Relaxed structures: Fm-3m Ag(111) on P-3m1 Ho2O2Se(0001)

7 cells of Ag(111) on 4 of Ho2O2Se(0001), with [3-1-2] along [11-20]; the film is strained by −0.8% and −0.8% in the plane and +0.7% along its normal. The learned potential PET-MAD placed the film on the substrate, for up to three pairs of terminations. DFT then relaxed up to 6 Å on each side of the interface, with the rest of the substrate held and the rest of the film rigid, and the same atoms of each slab alone.

The interface (Ag35Ho24O24Se12), relaxed in r2SCAN+rVV10:
95
Lattice="7.5793 0 0 -3.7897 6.5639 0 0 0 44.8" pbc="T T F"
O 0 2.188 7.057
O 3.79 2.188 7.057
O -1.895 5.47 7.057
O 1.895 5.47 7.057
Ho 1.894 1.093 7.633
Ho 5.683 1.093 7.633
Ho -0.001 4.375 7.633
Ho 3.788 4.375 7.633
Se -0.001 0.002 9.632
Se 3.789 0.002 9.632
Se -1.895 3.284 9.632
Se 1.894 3.284 9.632
Ho -0.004 2.187 11.632
Ho 3.786 2.187 11.632
Ho -1.899 5.468 11.632
Ho 1.891 5.468 11.632
O 1.895 1.094 12.214
O 5.685 1.094 12.214
O 0 4.376 12.214
O 3.79 4.376 12.214
O 0 2.188 13.905
O 3.79 2.188 13.905
O -1.895 5.47 13.905
O 1.895 5.47 13.905
Ho 1.895 1.094 14.467
Ho 5.685 1.094 14.467
Ho 0 4.376 14.467
Ho 3.79 4.376 14.467
Se 0 0 16.431
Se 3.79 0 16.431
Se -1.895 3.282 16.431
Se 1.895 3.282 16.431
Ho 0 2.188 18.396
Ho 3.79 2.188 18.396
Ho -1.895 5.47 18.396
Ho 1.895 5.47 18.396
O 1.895 1.094 18.958
O 5.685 1.094 18.958
O 0 4.376 18.958
O 3.79 4.376 18.958
O 0 2.188 20.649
O 3.79 2.188 20.649
O -1.895 5.47 20.649
O 1.895 5.47 20.649
Ho 1.895 1.094 21.21
Ho 5.684 1.094 21.209
Ho 0 4.376 21.209
Ho 3.79 4.376 21.209
Se -1.895 3.282 23.173
Se 1.895 3.288 23.182
Se 0.004 6.56 23.183
Se 3.784 6.562 23.182
Ho 0.006 2.193 25.138
Ho 3.79 2.181 25.139
Ho -1.903 5.474 25.139
Ho 1.895 5.469 25.169
O 1.895 1.097 25.671
O 5.701 1.105 25.674
O -0.023 4.383 25.677
O 3.791 4.356 25.676
Ag 6.181 1.617 28.116
Ag 4.043 3.553 28.141
Ag -0.792 4.439 28.122
Ag 3.489 0.696 28.223
Ag 1.354 2.566 28.221
Ag -2.995 6.343 28.234
Ag 1.879 5.387 28.336
Ag 4.583 1.96 30.527
Ag -0.3 2.882 30.521
Ag -2.443 4.759 30.535
Ag 6.751 0.094 30.589
Ag 1.876 1.013 30.594
Ag 2.43 3.813 30.592
Ag 0.235 5.696 30.589
Ag 5.122 0.373 32.919
Ag 0.25 1.311 32.919
Ag 2.957 2.248 32.919
Ag 5.663 3.186 32.919
Ag 0.791 4.124 32.919
Ag 3.498 5.062 32.919
Ag -1.375 5.999 32.919
Ag 3.502 0.685 35.285
Ag 6.209 1.622 35.285
Ag 1.337 2.56 35.285
Ag 4.044 3.498 35.285
Ag -0.829 4.436 35.285
Ag 1.878 5.373 35.285
Ag -2.994 6.311 35.285
Ag 6.748 0.061 37.662
Ag 1.876 0.999 37.662
Ag 4.583 1.936 37.662
Ag -0.29 2.874 37.662
Ag 2.417 3.812 37.662
Ag -2.455 4.749 37.662
Ag 0.252 5.687 37.662

The strained slab of Fm-3m Ag(111) alone (Ag35), relaxed in r2SCAN+rVV10:
35
Lattice="7.5793 0 0 -3.7897 6.5639 0 0 0 23.04" pbc="T T F"
Ag 3.498 0.7 6.778
Ag 6.208 1.64 6.777
Ag 1.333 2.575 6.777
Ag 4.041 3.512 6.776
Ag -0.835 4.452 6.776
Ag 1.874 5.389 6.782
Ag -2.996 6.327 6.777
Ag 6.746 0.078 9.16
Ag 1.874 1.014 9.16
Ag 4.583 1.95 9.157
Ag -0.293 2.89 9.156
Ag 2.417 3.826 9.161
Ag -2.459 4.763 9.156
Ag 0.248 5.703 9.16
Ag 5.121 0.391 11.522
Ag 0.248 1.328 11.522
Ag 2.955 2.266 11.522
Ag 5.662 3.204 11.522
Ag 0.789 4.141 11.522
Ag 3.496 5.079 11.522
Ag -1.376 6.017 11.522
Ag 3.501 0.702 13.887
Ag 6.208 1.64 13.887
Ag 1.335 2.578 13.887
Ag 4.042 3.515 13.887
Ag -0.83 4.453 13.887
Ag 1.877 5.391 13.887
Ag -2.996 6.328 13.887
Ag 6.747 0.078 16.264
Ag 1.875 1.016 16.264
Ag 4.582 1.954 16.264
Ag -0.291 2.892 16.264
Ag 2.416 3.829 16.264
Ag -2.456 4.767 16.264
Ag 0.25 5.705 16.264
